Relaxed crystal structures

Cs3YF6 (R-3c), relaxed in r2SCAN:
{"group": "R-3c", "cell": {"a": 11.221, "c": 13.853}, "sites": [["Cs", "18e", 0.3314, 0, 0.25], ["Y", "6b", 0, 0, 0], ["F", "36f", 0.1695, 0.0153, 0.0865]]}

Cs2RbYF6 (C2/c), relaxed in r2SCAN:
{"group": "C2/c", "cell": {"a": 10.809, "b": 11.245, "c": 7.953, "beta": 91.39}, "sites": [["Cs", "8f", 0.8262, 0.0848, 0.9184], ["Rb", "4e", 0, 0.5717, 0.25], ["Y", "4c", 0.25, 0.25, 0], ["F", "8f", 0.141, 0.4055, 0.0714], ["F", "8f", 0.0862, 0.1477, 0.9322], ["F", "8f", 0.259, 0.1755, 0.2536]]}

CsRb2YF6 (P-31c), relaxed in r2SCAN:
{"group": "P-31c", "cell": {"a": 6.953, "c": 11.8}, "sites": [["Cs", "2a", 0, 0, 0.25], ["Rb", "4f", "1/3", "2/3", 0.5592], ["Y", "2c", "1/3", "2/3", 0.25], ["F", "12i", 0.3414, 0.4195, 0.3602]]}

Cs3Rb3Y2F12 (R3), relaxed in r2SCAN:
{"group": "R3", "cell": {"a": 11.265, "c": 13.31}, "sites": [["Y", "3a", 0, 0, 0], ["Y", "3a", 0, 0, 0.5214], ["Cs", "9b", 0.0346, 0.2641, 0.2248], ["Rb", "9b", 0.9625, 0.7275, 0.8006], ["F", "9b", 0.0284, 0.1735, 0.4299], ["F", "9b", 0.9806, 0.8251, 0.6066], ["F", "9b", 0.1676, 0.1457, 0.0956], ["F", "9b", 0.8365, 0.8604, 0.9]]}

Cs2RbYF6 (P-1), relaxed in r2SCAN:
{"group": "P-1", "cell": {"a": 8.015, "b": 7.875, "c": 7.922, "alpha": 91.44, "beta": 90.44, "gamma": 92.69}, "sites": [["Y", "1a", 0, 0, 0], ["Y", "1h", 0.5, 0.5, 0.5], ["Rb", "2i", 0.2489, 0.4473, 0.9428], ["Cs", "2i", 0.9428, 0.2533, 0.4456], ["Cs", "2i", 0.4429, 0.9414, 0.2422], ["F", "2i", 0.43, 0.546, 0.2372], ["F", "2i", 0.2462, 0.4271, 0.5777], ["F", "2i", 0.5633, 0.2394, 0.439], ["F", "2i", 0.2568, 0.0888, 0.9545], ["F", "2i", 0.9489, 0.2651, 0.0634], ["F", "2i", 0.0722, 0.9636, 0.2615]]}

Cs3YF6 (R-3), relaxed in r2SCAN:
{"group": "R-3", "cell": {"a": 11.541, "c": 13.572}, "sites": [["Cs", "18f", 0.0358, 0.2697, 0.2122], ["Y", "3a", 0, 0, 0], ["Y", "3b", 0, 0, 0.5], ["F", "18f", 0.0214, 0.1689, 0.4126], ["F", "18f", 0.0228, 0.1622, 0.9044]]}

Cs2RbYF6 (P21/c), relaxed in r2SCAN:
{"group": "P2_1/n", "cell": {"a": 6.793, "b": 6.835, "c": 9.611, "beta": 89.85}, "sites": [["Y", "2a", 0, 0, 0], ["Rb", "2d", 0, 0, 0.5], ["Cs", "4e", 0.5063, 0.9712, 0.2497], ["F", "4e", 0.0679, 0.0234, 0.2203], ["F", "4e", 0.7463, 0.1886, 0.032], ["F", "4e", 0.1851, 0.2539, 0.9595]]}

Cs3YF6 (R-3c), relaxed in r2SCAN:
{"group": "R-3c", "cell": {"a": 7.039, "c": 33.499}, "sites": [["Y", "6b", 0, 0, 0], ["Cs", "6a", 0, 0, 0.25], ["Cs", "12c", 0, 0, 0.1201], ["F", "36f", 0.2739, 0.0547, 0.0378]]}
